Relaxed crystal structures

Ta2SiC (P63/mmc), no spin, relaxed in r2SCAN:
{"group": "P6_3/mmc", "cell": {"a": 3.217, "c": 12.246}, "sites": [["Ta", "4f", "1/3", "2/3", 0.5971], ["Si", "2c", "1/3", "2/3", 0.25], ["C", "2a", 0, 0, 0]]}

Ti2V2SiC3 (P63/mmc), relaxed in r2SCAN:
{"group": "P6_3/mmc", "cell": {"a": 2.997, "c": 21.983}, "sites": [["V", "4e", 0, 0, 0.1651], ["Ti", "4f", "1/3", "2/3", 0.0566], ["Si", "2c", "1/3", "2/3", 0.25], ["C", "2a", 0, 0, 0], ["C", "4f", "1/3", "2/3", 0.6163]]}

Ti2Nb2SiC3 (P63/mmc), relaxed in r2SCAN:
{"group": "P6_3/mmc", "cell": {"a": 3.082, "c": 23.172}, "sites": [["Nb", "4e", 0, 0, 0.163], ["Ti", "4f", "1/3", "2/3", 0.0537], ["Si", "2c", "1/3", "2/3", 0.25], ["C", "2a", 0, 0, 0], ["C", "4f", "1/3", "2/3", 0.6084]]}
